Relaxed structures: Ccce AuSn4(001) on Fm-3m CeO2(111)

1 cell of AuSn4(001) on 3 of CeO2(111), with [110] along [1-21]; the film is strained by +1.7% and −2.5% in the plane and +0.7% along its normal. The learned potential PET-MAD placed the film on the substrate, for up to three pairs of terminations. DFT then relaxed up to 6 Å on each side of the interface, with the rest of the substrate held and the rest of the film rigid, and the same atoms of each slab alone.

The interface (4 Au, 18 Ce, 36 O and 16 Sn atoms), relaxed in r2SCAN+rVV10:
74
Lattice="0 6.6408 0 -5.7511 -3.3204 0 0 0 44.8" pbc="T T F"
O -3.83 0.001 6.8
O -5.747 3.322 6.8
O -1.913 3.322 6.8
Ce -5.749 1.106 7.555
Ce -1.915 1.106 7.555
Ce -3.832 4.427 7.555
O -5.749 -1.106 8.353
O -1.915 -1.106 8.353
O -3.832 2.215 8.353
O -3.833 -2.213 9.874
O -5.75 1.108 9.874
O -1.916 1.108 9.874
Ce -1.919 -1.105 10.67
Ce -3.836 2.216 10.67
Ce -0.002 2.216 10.67
O -3.834 0 11.444
O 0 0 11.444
O -1.917 3.32 11.444
O -1.917 -1.107 13.007
O -3.834 2.214 13.007
O 0 2.214 13.007
Ce -3.834 0 13.79
Ce 0 0 13.79
Ce -1.917 3.32 13.79
O -3.834 -2.214 14.572
O -1.917 1.107 14.572
O 0 4.427 14.572
O -3.834 0 16.137
O 0 0 16.137
O -1.917 3.32 16.137
Ce -3.834 -2.214 16.92
Ce -1.917 1.107 16.92
Ce 0 4.427 16.92
O -1.917 -1.107 17.703
O -3.834 2.214 17.703
O 0 2.214 17.703
O -3.834 -2.212 19.297
O -1.917 1.107 19.277
O -0.003 4.428 19.297
Ce -3.842 2.22 20.04
Ce 0 2.208 20.044
Ce -1.911 5.536 20.041
O -3.811 0.023 20.885
O -0.023 0.018 20.893
O -1.921 3.283 20.893
O -1.908 5.496 22.428
O -5.695 -1.096 22.464
O -3.903 2.244 22.47
Ce -3.78 0.031 23.131
Ce -1.924 3.266 23.147
Ce -0.058 0.025 23.18
O -1.92 1.101 23.953
O -0.074 4.405 24.183
O -3.75 4.455 24.189
Sn -3.824 -1.698 26.222
Sn -5.709 0.605 26.212
Au -4.823 2.799 27.476
Sn -1.779 -0.373 28.048
Sn -2.084 2.648 28.017
Sn -4.627 -1.965 29.531
Sn -4.983 0.925 29.534
Au -1.928 4.451 30.306
Sn -0.727 0.23 31.513
Sn -3.132 2.05 31.516
Sn -3.603 -1.431 32.634
Sn -0.257 3.713 32.636
Au -4.808 2.799 33.716
Sn -1.674 -0.287 34.718
Sn -2.188 2.562 34.716
Sn -4.68 -2.04 36.023
Sn -4.925 1.003 36.025
Au -1.927 4.456 36.717
Sn -0.772 -0.039 37.967
Sn -3.064 2.307 37.969

The strained slab of Ccce AuSn4(001) alone (4 Au and 16 Sn atoms), relaxed in r2SCAN+rVV10:
20
Lattice="0 6.6408 0 -5.7511 -3.3204 0 0 0 25.6" pbc="T T F"
Sn -3.592 -1.74 6.884
Sn -0.289 4.056 6.883
Au -4.815 2.817 8.181
Sn -1.828 -0.385 8.877
Sn -2.051 2.699 8.875
Sn -4.533 -1.913 10.168
Sn -5.096 0.904 10.164
Au -1.939 4.472 11.215
Sn -0.738 0.243 12.271
Sn -3.142 2.063 12.274
Sn -3.614 -1.418 13.392
Sn -0.268 3.726 13.394
Au -4.819 2.812 14.474
Sn -1.685 -0.274 15.476
Sn -2.199 2.575 15.474
Sn -4.691 -2.027 16.781
Sn -4.936 1.016 16.783
Au -1.938 4.469 17.475
Sn -0.783 -0.026 18.725
Sn -3.075 2.32 18.727
